Relaxed point defects in ZnBeO2 (Pna21)

Each is one defect in a periodic cell, named by the atoms that it adds and removes. Nearby atoms may have rearranged, and its site needn't be the most stable one. Unless it was free, the lattice is the bulk crystal's, which may come from another functional.

One O vacancy (Be32O63Zn32), relaxed in HSE06:
127
Lattice="0 5.9675 -9.5594 0 -5.9675 -9.5594 -10.1176 -5.9675 0" pbc="T T T"
O -7.335 -3.565 -17.498
O -4.496 -2.077 -17.156
O -1.946 -0.904 -17.15
Zn -8.354 -5.222 -16.846
Zn -5.561 -3.739 -16.743
Be -2.902 -2.252 -16.72
Be -0.425 -0.881 -16.606
O -7.843 -2.421 -15.101
O -2.788 -2.412 -15.089
O -0.278 -0.609 -15.051
O -8.166 -5.056 -14.773
O -5.622 -3.907 -14.768
O -0.574 2.047 -14.771
Zn -7.135 -6.672 -14.389
Be -7.245 -3.747 -14.353
Zn -4.607 -2.262 -14.357
Zn -9.631 -8.244 -14.332
Be -9.763 -5.216 -14.334
Be -4.703 -5.222 -14.34
Be -2.179 -3.734 -14.342
Zn -2.098 -0.735 -14.319
O -9.867 -5.397 -12.691
O -4.8 -5.393 -12.701
O -7.336 -3.556 -12.705
O -2.282 -3.554 -12.704
O -4.805 0.573 -12.701
O -2.275 2.415 -12.697
O -9.552 -8.03 -12.373
O -7.022 -6.88 -12.391
O -9.559 -2.064 -12.392
O -4.497 -2.069 -12.377
O -7.021 -0.924 -12.395
O -1.973 -0.917 -12.357
Be -7.935 -8.193 -11.951
Be -5.416 -6.713 -11.954
Zn -8.05 -5.238 -11.977
Zn -2.994 -5.236 -11.966
Zn -5.529 -3.717 -11.969
Zn -0.468 -3.697 -12.008
Be -7.948 -2.236 -11.96
Be -5.415 -0.749 -11.952
Zn -2.996 0.741 -11.96
Zn -0.461 2.255 -11.974
Be -2.892 -2.238 -11.939
Be -0.357 -0.743 -11.938
O -7.84 -8.371 -10.317
O -5.308 -6.538 -10.312
O -7.844 -2.4 -10.314
O -2.78 -2.419 -10.302
O -5.318 -0.57 -10.313
O -0.252 -0.573 -10.304
O -2.777 3.566 -10.303
O -3.081 -5.051 -9.986
O -8.146 -5.045 -9.993
O -5.618 -3.899 -9.989
O -0.545 -3.903 -10.02
O -3.087 0.92 -9.985
O -5.616 2.07 -9.999
O -0.556 2.075 -9.986
Be -9.718 -11.133 -9.787
Be -7.22 -9.681 -9.561
Zn -4.596 -8.22 -9.571
Zn -7.12 -6.694 -9.577
Zn -2.061 -6.692 -9.573
Be -9.754 -5.221 -9.559
Be -4.698 -5.221 -9.557
Be -7.231 -3.724 -9.563
Be -2.167 -3.733 -9.551
Zn -9.646 -2.254 -9.576
Zn -4.595 -2.248 -9.574
Zn -7.122 -0.723 -9.562
Zn -2.063 -0.732 -9.573
Be -4.701 0.749 -9.56
Be -2.169 2.24 -9.556
Zn -9.643 -8.211 -9.549
O -9.854 -5.404 -7.921
O -4.79 -5.396 -7.919
O -2.209 -3.569 -7.916
O -7.342 -3.537 -7.925
O -4.804 0.569 -7.928
O -2.27 2.413 -7.916
O -9.564 -8.051 -7.594
O -7.022 -6.883 -7.602
O -4.496 -2.072 -7.603
O -9.577 -2.044 -7.591
O -7.076 -0.866 -7.593
O -1.966 -0.915 -7.599
Zn -0.336 -3.955 -7.28
Be -7.956 -8.222 -7.182
Be -5.411 -6.72 -7.169
Zn -8.042 -5.235 -7.191
Zn -2.983 -5.212 -7.172
Zn -5.523 -3.714 -7.195
Be -7.941 -2.21 -7.166
Be -2.849 -2.249 -7.166
Be -0.353 -0.774 -7.169
Be -5.436 -0.731 -7.171
Zn -3.001 0.724 -7.188
Zn -0.464 2.222 -7.184
O -5.311 -6.543 -5.532
O -7.84 -2.41 -5.539
O -2.783 -2.415 -5.531
O -5.312 -0.573 -5.537
O -0.253 -0.577 -5.53
O -8.145 -5.052 -5.21
O -3.096 -5.055 -5.203
O -5.618 -3.901 -5.218
O -3.089 0.914 -5.211
O -0.56 2.063 -5.208
Zn -9.67 -8.254 -4.84
Zn -7.129 -6.717 -4.819
Be -9.758 -5.231 -4.786
Be -4.705 -5.222 -4.78
Be -7.22 -3.726 -4.791
Be -2.163 -3.733 -4.785
Zn -4.594 -2.249 -4.805
Zn -2.064 -0.737 -4.801
O -7.324 -3.542 -3.154
O -9.857 -5.392 -3.141
O -4.491 -2.063 -2.824
O -1.961 -0.912 -2.816
Zn -8.017 -5.237 -2.471
Zn -5.514 -3.708 -2.413
Be -2.884 -2.234 -2.389
Be -0.353 -0.753 -2.413
O -0.239 -0.556 -0.739
O -8.146 -5.04 -0.477
